Relaxed structures: amorphous SiO2/HfO2 with an oxide layer of 75% Pa and 25% Ta

Each slab has the added oxide between SiO2 below and HfO2 above. Learned potentials melted, quenched and relaxed it. DFT then relaxed only its middle, for up to 12 steps.

A slab (Hf24O116Pa6Si24Ta2), relaxed in r2SCAN:
172
Lattice="10.5 0 0 0 10.5 0 0 0 30" pbc="T T F"
O 2.688 8.373 5.283
O 5.634 8.903 5.322
O 8.114 7.74 5.38
O 8.917 5.226 5.615
O 0.233 7.231 5.604
O 9.83 2.774 5.827
O 7.098 3.295 6.031
O 2.514 5.866 5.952
Si 9.237 6.753 6.043
Si 4.132 8.754 5.984
O 1.936 1.716 6.103
Si 1.753 7.309 6.13
Si 7.04 8.724 6.126
O 4.581 2.198 6.292
Si 8.638 3.799 6.328
O 4.945 4.82 6.273
O 7.721 10.191 6.346
O 3.812 10.216 6.592
O 10.269 0.332 6.699
Si 0.407 1.832 6.654
Si 5.612 3.394 6.696
Si 3.354 1.25 6.804
Si 3.883 5.871 6.848
O 4.424 7.41 6.872
Si 8.854 0.055 7.458
O 6.888 8.104 7.648
O 9.16 6.843 7.665
O 1.863 7.658 7.749
O 8.757 3.938 7.955
O 0.353 2.418 8.193
O 8.46 1.379 8.308
O 5.71 3.415 8.3
O 3.043 1.366 8.372
O 3.432 5.638 8.403
Si 8.254 7.881 8.52
O 9.001 9.326 8.503
Si 9.342 2.672 8.786
Si 2.546 6.866 9.027
O 3.878 9.972 9.693
Si 3.746 1.046 9.763
Si 5.561 3.215 9.897
O 5.243 1.618 10.03
O 1.35 6.215 9.969
O 7.928 7.432 10.011
O 3.49 7.568 10.109
O 9.421 2.66 10.397
O 4.188 3.933 10.417
O 6.83 3.65 10.81
Si 4.132 8.856 10.804
O 2.732 1.708 10.852
O 5.727 8.668 10.976
Si 6.971 7.726 11.293
Si 3.125 3.207 11.41
Si 1.011 5.548 11.424
O 1.802 4.108 11.567
O 9.894 5.321 11.61
O 6.507 6.252 11.754
Ta 9.391 1.724 12.057
O 3.417 9.383 12.143
O 8.156 0.348 12.188
Pa 7.901 4.835 12.325
O 7.909 8.307 12.473
O 0.532 1.233 12.596
O 3.976 2.783 12.709
O 1.548 6.438 12.666
O 0.536 8.847 12.957
O 8.753 3.032 13.178
Si 7.763 9.685 13.318
Pa 2.041 10.253 13.505
Si 1.059 7.517 13.782
O 6.212 9.802 13.76
Si 4.626 2.862 14.186
O 5.473 4.246 14.188
O 7.588 5.554 14.271
O 5.672 1.678 14.54
O 2.33 8.317 14.487
O 8.763 9.892 14.547
O 0.127 6.818 14.896
Si 5.527 0.112 15.01
O 3.339 2.701 15.099
O 3.905 10.328 15.125
Si 6.266 5.266 15.205
O 1.106 0.048 15.324
O 5.333 6.559 15.544
O 0.583 3.002 15.803
O 6.385 10.24 16.337
O 8.793 1.645 16.647
O 6.655 4.55 16.596
Pa 9.327 10.194 16.613
Hf 2.341 3.185 16.683
O 2.266 7.212 16.705
O 3.75 4.707 16.77
Hf 0.144 6.653 16.913
Pa 2.473 9.542 16.866
Ta 3.991 6.492 17.005
O 8.232 8.369 16.989
O 0.384 8.731 17.001
Hf 9.726 3.391 17.117
O 4.358 8.568 17.219
O 2.285 1.258 17.324
O 1.187 4.92 17.345
O 9.1 5.282 17.263
Pa 6.461 8.752 18.076
O 5.544 6.588 18.288
O 0.043 0.126 18.699
Pa 6.973 4.938 18.706
O 5.389 0.066 18.791
O 0.326 3.013 18.796
O 5.637 3.089 18.818
O 7.985 10.313 18.833
O 8.258 3.072 18.893
O 3.176 6.395 18.93
O 2.815 3.247 18.996
O 0.35 6.753 19.062
O 2.699 10.037 19.073
O 7.892 6.786 19.169
Hf 1.667 1.348 19.327
Hf 6.749 1.489 19.342
Hf 1.671 5.057 19.366
O 5.57 8.451 20.18
Hf 9.443 10.362 20.378
Hf 4.339 3.249 20.452
Hf 9.605 3.159 20.528
O 5.51 5.012 20.451
Hf 9.418 6.583 20.459
Hf 4.392 6.774 20.481
Hf 4.22 10.104 20.463
O 0.249 4.835 20.752
O 0.262 1.441 20.858
O 3.014 1.419 20.899
O 8.198 1.432 20.906
O 5.507 1.504 20.856
O 8.254 4.847 20.877
O 8.893 8.493 20.917
O 3.017 4.931 20.994
O 3.17 8.381 21.044
O 4.221 3.186 22.611
O 9.473 3.178 22.613
O 4.228 6.678 22.611
O 9.476 6.681 22.61
O 4.226 10.176 22.614
O 9.475 10.178 22.613
O 1.696 3.179 22.808
O 6.947 3.18 22.807
O 1.702 6.681 22.803
O 6.951 6.681 22.81
O 1.7 10.18 22.808
O 6.95 10.178 22.805
Hf 2.812 1.43 23.098
Hf 8.064 1.43 23.097
Hf 2.815 4.93 23.095
Hf 8.063 4.93 23.096
Hf 2.819 8.431 23.097
Hf 8.068 8.43 23.098
Hf 0.226 3.178 24.197
Hf 5.476 3.18 24.195
Hf 0.233 6.679 24.192
Hf 5.481 6.679 24.197
Hf 0.23 10.177 24.197
Hf 5.483 10.178 24.195
O 1.376 1.428 24.624
O 4.186 1.435 24.566
O 6.626 1.428 24.62
O 9.435 1.43 24.57
O 1.377 4.93 24.618
O 4.184 4.933 24.571
O 6.625 4.928 24.621
O 9.436 4.933 24.567
O 1.383 8.428 24.62
O 4.192 8.429 24.571
O 6.633 8.431 24.622
O 9.442 8.431 24.57

A slab (Hf24O116Pa6Si24Ta2), relaxed in r2SCAN:
172
Lattice="10.5 0 0 0 10.5 0 0 0 30" pbc="T T F"
O 8.064 9.692 5.257
O 6.904 7.275 5.498
O 8.141 2.042 5.698
O 1.685 6.778 5.768
O 9.667 7.594 5.773
O 1.143 9.414 5.762
O 4.306 6.373 5.895
Si 8.178 8.204 5.962
O 1.596 1.596 6.076
O 2.412 4.269 6.136
Si 8.206 0.493 6.252
Si 0.683 7.931 6.296
Si 2.838 5.842 6.422
O 10.346 3.455 6.451
Si 0.858 0.258 6.644
Si 5.647 7.048 6.551
Si 1.409 3.101 6.709
O 9.749 0.4 6.766
Si 8.802 3.103 6.775
O 8.108 4.556 6.95
O 6.993 0.261 7.347
O 5.395 8.51 7.28
O 7.948 8.412 7.583
O 6.148 6.028 7.699
O 0.767 7.976 7.926
O 2.857 6.079 8.016
Si 6.639 9.309 8.015
O 8.52 2.298 8.172
O 1.36 10.481 8.167
O 1.627 2.932 8.296
Si 7.375 5.182 8.267
Si 0.899 9.18 9.017
Si 7.195 2.352 9.218
O 6.852 3.969 9.201
O 8.337 6.053 9.23
O 5.571 1.982 9.333
O 4.347 4.431 9.477
Si 3.142 5.509 9.516
O 6.645 9.515 9.616
O 10.044 9.411 9.824
Si 1.76 3.065 9.889
O 2.108 8.786 9.96
O 1.86 4.691 10.123
Si 4.612 2.994 10.219
O 7.72 1.348 10.441
O 3.136 2.329 10.356
O 3.468 6.723 10.55
O 0.529 2.433 10.699
Si 8.513 6.057 10.852
Si 7.18 10.347 10.93
O 9.601 7.211 11.212
Si 9.777 8.807 11.309
O 8.976 4.601 11.364
O 7.133 6.487 11.565
Ta 2.481 7.982 11.596
O 5.232 3.234 11.711
O 8.428 9.622 11.72
O 5.936 10.312 11.968
O 0.702 9.037 12.118
Pa 9.784 2.899 12.371
O 3.414 9.412 12.383
O 1.784 6.599 12.652
O 5.249 7.787 12.74
Si 4.987 9.382 12.909
O 3.282 4.442 12.957
Si 6.43 6.678 13.017
Si 4.821 3.969 13.114
O 8.194 2.161 13.247
O 0.7 4.204 13.281
O 5.754 5.254 13.405
Si 1.952 5.202 13.493
O 0.017 1.141 13.773
O 7.376 7.27 14.156
O 10.063 8.251 14.302
O 4.949 2.929 14.364
Pa 0.977 9.828 14.432
O 4.906 9.89 14.405
O 2.142 5.676 15.017
O 2.272 8.537 15.197
O 7.542 10.133 15.183
Pa 8.767 1.423 15.387
O 8.632 3.543 15.47
O 2.783 1.881 15.671
Si 4.322 2.456 15.784
Pa 8.592 8.106 15.783
O 10.056 10.134 15.932
Hf 5.7 9.941 16.191
O 8.789 6.049 16.292
O 5.297 1.401 16.558
Si 8.237 4.576 16.667
Pa 2.117 6.904 16.74
O 0.418 1.88 16.761
O 3.932 3.687 16.808
O 6.617 4.591 16.889
O 6.84 8.362 16.973
O 0.322 7.852 17.126
Ta 1.955 2.858 17.247
O 4.297 8.98 17.188
O 8.397 1.368 17.349
O 1.321 4.652 17.343
O 4.029 6.324 17.397
O 8.927 4.032 18.043
Pa 5.207 4.854 18.43
Hf 10.025 1.039 18.525
O 3.09 2.038 18.619
Hf 5.355 8.314 18.79
O 9.061 9.708 18.757
O 6.38 10.2 18.831
O 6.538 6.517 18.904
O 1.056 10.098 18.947
O 0.767 2.851 19.044
O 1.387 6.572 18.994
O 6.07 2.93 19.091
Hf 10.412 4.867 19.111
O 9.311 6.585 19.07
Hf 10.441 8.283 19.298
Hf 5.003 1.139 19.421
O 4.049 9.793 19.643
O 3.507 4.529 19.907
O 4.147 7.163 19.907
O 8.839 1.46 20.123
Hf 7.784 9.988 20.398
Hf 2.31 2.876 20.49
Hf 7.599 3.088 20.509
Hf 7.816 6.516 20.491
Hf 2.341 10.182 20.525
O 8.95 4.603 20.589
Hf 2.593 6.317 20.558
O 6.498 8.343 20.799
O 9.042 8.326 20.832
O 3.693 1.422 20.93
O 1.152 4.714 20.928
O 6.432 4.82 20.941
O 1.408 8.29 20.902
O 6.416 1.206 20.976
O 1.117 1.261 21.025
O 2.329 3.024 22.609
O 7.585 3.021 22.617
O 2.334 6.52 22.609
O 7.585 6.514 22.613
O 2.329 10.018 22.608
O 7.579 10.024 22.616
O 5.055 3.02 22.802
O 10.306 3.024 22.813
O 5.057 6.52 22.81
O 10.306 6.524 22.805
O 5.053 10.023 22.811
O 10.299 10.02 22.8
Hf 0.915 1.27 23.089
Hf 6.17 1.272 23.1
Hf 0.92 4.774 23.094
Hf 6.172 4.769 23.097
Hf 0.919 8.274 23.09
Hf 6.168 8.272 23.097
Hf 3.582 3.02 24.193
Hf 8.833 3.021 24.203
Hf 3.582 6.519 24.196
Hf 8.835 6.521 24.198
Hf 3.579 10.02 24.195
Hf 8.833 10.02 24.197
O 2.283 1.27 24.561
O 4.724 1.275 24.621
O 7.536 1.275 24.576
O 9.978 1.266 24.617
O 2.284 4.776 24.571
O 4.726 4.766 24.616
O 7.536 4.77 24.575
O 9.98 4.776 24.622
O 2.286 8.272 24.565
O 4.727 8.27 24.621
O 7.538 8.27 24.567
O 9.98 8.273 24.618

A slab (Hf24O116Pa6Si24Ta2), relaxed in r2SCAN:
172
Lattice="10.5 0 0 0 10.5 0 0 0 30" pbc="T T F"
O 3.106 8.949 5.267
O 0.48 10.253 5.296
O 5.95 8.423 5.418
O 4.925 0.256 5.747
Si 4.584 9.181 5.944
O 8.492 9.428 5.854
O 8.967 1.576 5.996
Si 1.683 9.349 5.99
O 7.892 6.78 6.093
Si 9.61 0.079 6.174
Si 7.364 8.308 6.262
O 0.907 7.991 6.383
O 6.48 2.259 6.51
O 8.209 4.13 6.686
O 10.202 5.732 6.805
Si 8.014 2.541 6.918
Si 5.309 1.259 6.951
Si 8.597 5.654 7.037
O 3.987 2.076 7.32
O 2.145 10.183 7.302
Si 0.682 6.831 7.461
O 4.511 8.769 7.539
O 10.131 0.107 7.731
O 2.105 6.207 7.833
O 7.072 8.589 7.845
O 5.833 0.377 8.214
Si 1.116 0.447 8.295
O 1.533 2.036 8.28
O 8.243 2.182 8.49
Si 3.064 2.583 8.518
Si 5.747 9.278 8.484
O 3.358 4.165 8.585
O 8.265 6.064 8.586
O 0.012 7.313 8.866
Si 2.675 5.5 9.153
Si 9.152 6.889 9.683
O 1.4 10.26 9.746
O 1.305 4.838 9.84
O 3.591 1.831 9.862
O 6.141 2.58 9.892
Si 7.766 2.515 9.996
O 5.326 8.962 9.959
O 3.409 6.335 10.337
O 8.201 7.99 10.469
O 8.101 3.982 10.576
Si 4.908 2.078 10.767
O 8.456 1.384 10.956
O 9.744 6.049 10.984
Si 0.556 5.025 11.243
Si 1.851 9.663 11.191
O 1.703 8.048 11.319
Si 5.032 9.664 11.384
O 5.466 0.712 11.464
O 3.433 9.792 11.601
O 4.45 3.204 11.835
Si 2.693 6.825 11.764
Si 7.455 7.893 11.945
O 10.25 3.854 11.953
O 1.651 5.678 12.24
O 6.052 8.689 12.219
O 0.825 10.373 12.224
O 7.393 6.325 12.32
Ta 8.414 4.675 12.371
Pa 9.366 0.575 12.735
O 3.733 7.096 12.965
O 8.447 8.728 12.98
O 7.14 3.473 13.075
Si 3.961 3.065 13.365
O 2.536 2.324 13.525
O 7.498 0.973 13.615
O 9.988 2.06 13.901
O 5.047 1.966 14.023
O 9.293 5.039 14.027
Si 6.678 2.275 14.103
O 4.083 4.422 14.195
Si 4.135 7.507 14.523
O 4.099 9.129 14.523
Si 8.458 8.772 14.667
Hf 1.076 2.729 14.926
O 9.693 9.826 14.855
O 1.351 4.732 14.99
O 5.528 6.83 15.115
O 8.865 7.325 15.201
O 7.16 9.367 15.337
O 1.36 0.708 15.441
Pa 3.543 0.453 15.55
O 6.93 2.781 15.582
O 3.073 6.874 15.615
Pa 10.082 5.722 15.892
Hf 3.326 4.681 16.026
O 2.845 2.74 16.166
O 10.127 3.427 16.398
O 7.871 5.154 16.435
O 5.243 0.402 16.562
O 0.52 7.785 16.686
O 2.576 9.462 16.726
Ta 6.366 6.23 16.785
Pa 0.266 9.923 16.934
Hf 8.303 2.889 16.96
O 8.316 0.943 17.104
O 5.028 4.814 17.19
Hf 6.918 9.92 17.261
O 1.897 5.425 17.393
O 6.9 7.893 17.413
Hf 2.417 7.538 17.588
O 0.846 1.051 18.05
O 4.351 7.336 18.095
O 9.8 5.669 18.275
O 8.964 9.431 18.375
O 7.933 3.466 18.84
O 6.695 5.887 18.792
O 1.571 9.075 18.909
O 4.897 2.329 18.986
O 5.753 9.847 19.022
Hf 1.024 4.931 19.163
Hf 5.82 4.053 19.462
O 1.906 6.603 19.585
O 2.057 3.3 19.673
Hf 8.639 6.201 19.92
Pa 1.56 1.341 20.03
Pa 5.232 7.42 19.989
O 10.147 2.125 20.227
Hf 5.408 0.923 20.254
O 4.563 5.345 20.315
Hf 8.775 9.346 20.314
O 7.44 7.818 20.399
O 10.025 7.665 20.454
Hf 1.51 8.247 20.682
O 3.47 0.458 20.821
O 6.617 2.573 20.793
Hf 8.525 3.073 20.806
O 10.111 4.885 20.765
O 7.36 4.947 20.94
O 3.577 8.231 20.862
O 0.201 10.125 20.93
O 7.259 0.036 20.958
O 1.779 1.364 22.529
O 5.28 1.363 22.532
O 8.78 1.365 22.532
O 1.781 6.616 22.538
O 5.28 6.612 22.535
O 8.784 6.616 22.535
O 1.784 4.088 22.727
O 5.282 4.085 22.729
O 8.783 4.088 22.732
O 1.783 9.336 22.73
O 5.283 9.335 22.727
O 8.782 9.336 22.729
Hf 0.033 5.203 23.02
Hf 3.533 5.202 23.017
Hf 7.033 5.2 23.017
Hf 3.534 10.449 23.012
Hf 0.032 10.451 23.013
Hf 7.034 10.451 23.015
Hf 1.783 2.613 24.114
Hf 5.282 2.613 24.118
Hf 8.783 2.613 24.118
Hf 1.781 7.865 24.122
Hf 5.282 7.864 24.119
Hf 8.782 7.865 24.119
O 0.032 1.318 24.485
O 3.532 1.317 24.483
O 7.033 1.317 24.489
O 0.035 3.759 24.542
O 3.532 3.759 24.542
O 7.031 3.759 24.544
O 0.031 6.57 24.493
O 3.534 6.568 24.491
O 7.033 6.568 24.488
O 0.032 9.012 24.542
O 3.533 9.01 24.543
O 7.031 9.01 24.543

A slab (Hf24O116Pa6Si24Ta2), relaxed in r2SCAN:
172
Lattice="10.5 0 0 0 10.5 0 0 0 30" pbc="T T F"
O 5.563 3.87 5.31
O 8.309 4.967 5.324
O 2.836 3.386 5.545
O 0.028 6.51 5.584
O 0.514 9.245 5.7
O 0.252 3.848 5.808
O 1.137 1.319 6.002
Si 7.028 4.199 6.012
Si 9.777 5.136 6.046
O 6.629 0.207 6.205
O 9.182 0.542 6.224
O 7.637 2.713 6.221
Si 4.324 3.213 6.186
O 4.456 1.588 6.315
Si 1.472 2.885 6.281
Si 0.607 7.782 6.414
O 4.326 9.26 6.364
Si 0.201 0.11 6.535
Si 7.81 1.194 6.72
O 2.194 7.564 6.732
Si 5.103 0.162 6.757
O 6.644 5.121 7.307
Si 3.623 8.075 7.303
O 4.559 6.758 7.516
O 4.365 4.037 7.609
O 9.522 5.233 7.634
O 10.154 7.907 7.737
O 1.792 2.909 7.872
Si 5.218 5.362 8.075
O 0.399 10.289 8.156
O 7.838 1.337 8.322
O 5.194 0.178 8.364
O 3.38 8.829 8.728
Si 10.381 8.952 8.97
Si 1.751 3.918 9.14
O 1.833 5.572 9.143
Si 9.5 4.708 9.163
O 8.196 3.799 9.449
Si 4.212 10.005 9.489
O 0.212 3.704 9.603
O 5.307 5.326 9.636
Si 8.012 2.181 9.693
O 0.995 8.096 9.892
O 9.827 6.039 10.049
O 9.211 9.152 10.04
O 3.244 0.668 10.089
O 2.911 3.379 10.117
Si 0.908 6.499 10.168
O 9.31 1.613 10.488
O 6.599 2.096 10.519
O 4.974 9.296 10.703
Si 2.959 1.996 10.961
Si 5.337 5.684 11.186
O 6.263 6.987 11.34
O 1.45 1.912 11.568
O 3.884 6.077 11.743
O 1.315 6.228 11.712
Si 10.355 1.595 11.753
Si 5.87 2.711 11.82
Si 5.794 8.488 11.836
O 5.854 4.336 11.918
O 4.287 2.214 11.954
O 7.18 9.297 12
O 10.389 0.054 12.256
Pa 9.189 8.877 12.253
Si 2.575 5.841 12.659
O 9.602 2.499 12.868
O 6.754 2.318 13.117
O 9.017 6.969 13.092
O 2.585 4.338 13.212
O 4.95 8.268 13.178
O 2.59 6.881 13.937
O 8.487 9.795 14.197
Ta 8.261 2.49 14.288
O 0.328 8.675 14.443
O 4.693 1.344 14.643
O 6.705 6.353 14.612
Pa 3.69 3.192 14.717
O 1.778 2.249 14.832
O 8.469 4.202 14.815
Hf 8.662 6.217 14.842
Pa 4.921 7.199 15.065
O 4.383 5.039 15.203
O 9.704 1.437 15.257
O 0.214 5.987 15.4
Ta 1.326 7.423 15.418
O 5.589 9.106 15.628
O 7.199 1.857 15.758
Si 0.622 1.937 15.868
Pa 9.348 9.641 15.998
O 8.43 7.67 16.291
Pa 5.586 0.563 16.366
O 3.096 7.592 16.413
O 0.976 0.42 16.542
O 4.089 2.623 16.822
O 0.508 8.293 16.948
O 3.596 10.238 16.91
O 0.441 3.023 16.993
O 7.515 9.966 17.137
Si 2.225 0.169 17.537
O 5.527 7.06 17.576
Hf 3.854 7.918 18.368
Pa 7.356 8.129 18.425
O 2.228 1.471 18.515
O 5.813 1.474 18.574
O 9.081 1.632 18.726
O 2.059 6.898 18.74
O 9.217 6.897 18.721
O 5.438 9.293 18.743
O 9.364 9.432 18.654
O 2.029 9.51 18.693
Hf 3.947 2.891 18.839
O 5.701 4.036 18.809
O 9.061 4.123 18.834
O 2.2 4.022 18.866
Hf 0.291 2.916 18.991
Hf 0.383 8.027 19.088
Hf 7.425 2.776 19.184
O 4.116 6.631 19.969
O 7.184 6.605 20.048
Hf 9.167 0.231 20.23
Hf 2.169 5.494 20.238
Hf 5.615 0.155 20.259
O 3.937 1.457 20.348
Hf 5.614 5.359 20.322
Hf 9.121 5.532 20.258
Hf 2.222 0.271 20.392
O 0.46 1.388 20.395
O 7.416 9.36 20.533
O 7.37 1.388 20.607
O 0.385 6.604 20.578
O 0.369 4.142 20.698
O 0.422 9.356 20.74
O 7.408 4.115 20.785
O 3.9 4.16 20.753
O 3.83 9.432 20.756
O 2.135 0.024 22.389
O 5.64 0.021 22.388
O 9.139 0.025 22.389
O 2.144 5.274 22.402
O 5.643 5.273 22.402
O 9.146 5.279 22.409
O 2.139 2.747 22.594
O 5.643 2.747 22.591
O 9.142 2.751 22.597
O 2.144 7.994 22.586
O 5.642 7.992 22.587
O 9.143 7.997 22.595
Hf 0.393 3.865 22.89
Hf 3.892 3.862 22.883
Hf 7.392 3.865 22.888
Hf 0.394 9.113 22.871
Hf 3.893 9.111 22.869
Hf 7.391 9.11 22.873
Hf 2.139 1.272 23.977
Hf 5.64 1.272 23.976
Hf 9.139 1.272 23.978
Hf 2.146 6.528 23.984
Hf 5.643 6.526 23.985
Hf 9.145 6.529 23.991
O 0.387 10.478 24.346
O 3.89 10.479 24.34
O 7.389 10.478 24.345
O 0.39 2.419 24.412
O 3.89 2.42 24.406
O 7.389 2.42 24.41
O 0.4 5.232 24.366
O 3.895 5.231 24.357
O 7.393 5.231 24.363
O 0.397 7.675 24.404
O 3.894 7.676 24.405
O 7.391 7.674 24.406

A slab (Hf24O116Pa6Si24Ta2), relaxed in r2SCAN:
172
Lattice="10.5 0 0 0 10.5 0 0 0 30" pbc="T T F"
O 8.124 0.929 5.32
O 9.106 3.44 5.521
O 7.974 6.078 5.464
O 7.489 8.835 5.537
O 5.513 0.102 5.633
O 0.269 1.223 5.592
Si 9.298 1.867 5.958
Si 7.098 10.354 5.982
O 2.879 0.58 6.132
O 4.642 2.486 6.225
Si 8.251 4.642 6.243
Si 7.268 7.373 6.218
O 5.643 7.14 6.257
O 6.774 4.021 6.443
O 1.047 9.253 6.397
Si 1.318 0.357 6.513
Si 4.408 0.924 6.517
O 4.247 4.987 6.48
O 2.831 7.26 6.576
Si 5.257 3.793 6.911
Si 4.265 6.544 6.9
Si 1.547 7.996 7.303
O 7.22 0.104 7.594
O 9.171 1.807 7.579
O 9.016 5.047 7.632
O 0.276 7.023 7.586
O 8.074 7.434 7.651
O 1.049 0.831 8.05
O 4.71 0.629 8.107
Si 9.333 6.546 8.206
O 5.75 8.758 8.41
O 5.366 3.629 8.524
O 4.401 6.579 8.522
Si 6.03 10.327 8.648
Si 10.263 1.562 8.731
O 2.059 8.61 8.711
O 2.837 3.448 9.084
O 0.268 2.961 9.342
Si 5.178 7.65 9.427
Si 4.362 3.695 9.814
O 1.226 5.358 9.793
O 9.499 6.608 9.825
Si 1.511 3.77 9.928
O 9.418 0.852 9.951
O 5.908 0.026 10.196
Si 2.379 8.607 10.284
O 3.932 8.041 10.401
O 6.394 7.272 10.472
O 4.393 5.024 10.747
Si 0.35 6.353 10.713
O 4.856 2.446 10.763
O 1.224 7.688 10.97
O 8.09 9.411 11.014
O 2.446 10.015 11.087
Si 8.547 0.464 11.278
Si 5.623 1.154 11.325
O 1.678 3.49 11.531
Si 7.383 8.074 11.582
O 7.218 1.383 11.685
O 0.259 5.612 12.209
O 8.527 7.152 12.224
O 4.629 0.396 12.379
Pa 4.565 6.488 12.514
Si 3.271 9.962 12.526
O 9.508 0.552 12.569
Si 1.478 4.552 12.738
O 6.283 8.323 12.749
O 3.531 8.38 12.783
O 2.77 5.452 13.057
O 5.709 5.084 13.428
O 2.351 10.395 13.798
Si 9.384 0.004 14.093
O 1.037 3.77 14.098
O 9.964 8.975 14.125
Pa 9.441 6.917 14.167
O 8.415 5.169 14.376
O 7.832 0.008 14.598
O 4.808 7.264 14.655
Pa 6.217 8.998 14.978
O 10.205 1.042 15.064
O 6.505 2.608 15.085
Hf 6.641 4.551 15.121
O 0.864 6.272 15.138
O 4.488 10.205 15.149
O 7.762 7.652 15.254
Si 2.877 10.023 15.319
Ta 0.963 4.534 15.855
O 2.655 8.547 15.991
O 2.109 0.534 16.332
O 5.267 5.289 16.364
O 9.748 4.787 16.544
Pa 3.858 6.802 16.527
O 6.448 10.259 16.837
Ta 0.312 1.013 16.87
Pa 7.15 1.683 16.856
O 2.511 5.003 16.905
O 5.516 8.048 17.086
O 1.128 2.992 17.231
O 9.773 9.983 17.175
O 7.237 3.76 17.261
O 9.27 2.106 17.53
O 5.556 2.08 18.436
Pa 9.348 4.232 18.573
O 3.438 7.439 18.612
Hf 6.091 9.224 18.649
O 0.949 0.356 18.813
O 0.661 5.557 18.774
O 7.882 8.213 18.806
O 7.68 0.24 18.887
Hf 2.213 4.178 18.913
O 7.568 5.536 18.89
O 4.214 10.161 18.898
O 4.203 4.864 19.023
O 0.654 8.27 18.957
Hf 9.45 9.435 19.134
Hf 6.074 4.009 19.206
Hf 2.443 9.148 19.282
O 2.768 2.444 19.845
O 7.994 3.106 19.755
O 0.373 3.208 19.805
O 5.743 7.785 20.138
Hf 4.364 1.254 20.237
Hf 4.125 6.512 20.376
Hf 0.594 6.782 20.44
Hf 7.669 6.835 20.398
Hf 7.492 1.372 20.521
Hf 0.949 1.464 20.452
O 9.417 8.008 20.739
O 5.975 0.004 20.849
O 9.508 0.399 20.753
O 5.775 2.633 20.789
O 2.336 5.273 20.772
O 9.416 5.451 20.8
O 2.462 7.874 20.821
O 2.514 0.087 20.879
O 5.956 5.36 20.887
O 0.694 1.23 22.526
O 4.194 1.237 22.523
O 7.694 1.237 22.525
O 0.698 6.48 22.53
O 4.195 6.488 22.527
O 7.694 6.49 22.53
O 0.696 3.954 22.72
O 4.195 3.962 22.723
O 7.698 3.963 22.718
O 0.695 9.204 22.711
O 4.196 9.211 22.725
O 7.694 9.211 22.723
Hf 2.445 5.076 23.012
Hf 5.947 5.08 23.008
Hf 9.449 5.078 23.012
Hf 2.444 10.324 23.004
Hf 5.944 10.328 23.01
Hf 9.446 10.326 23.005
Hf 0.695 2.487 24.111
Hf 4.194 2.489 24.108
Hf 7.695 2.493 24.107
Hf 0.695 7.742 24.109
Hf 4.194 7.739 24.114
Hf 7.694 7.743 24.114
O 2.444 1.194 24.476
O 5.942 1.199 24.479
O 9.444 1.197 24.478
O 2.443 3.636 24.541
O 5.947 3.64 24.533
O 9.445 3.639 24.538
O 2.448 6.447 24.484
O 5.943 6.449 24.482
O 9.445 6.449 24.483
O 2.44 8.889 24.535
O 5.945 8.891 24.542
O 9.449 8.891 24.534
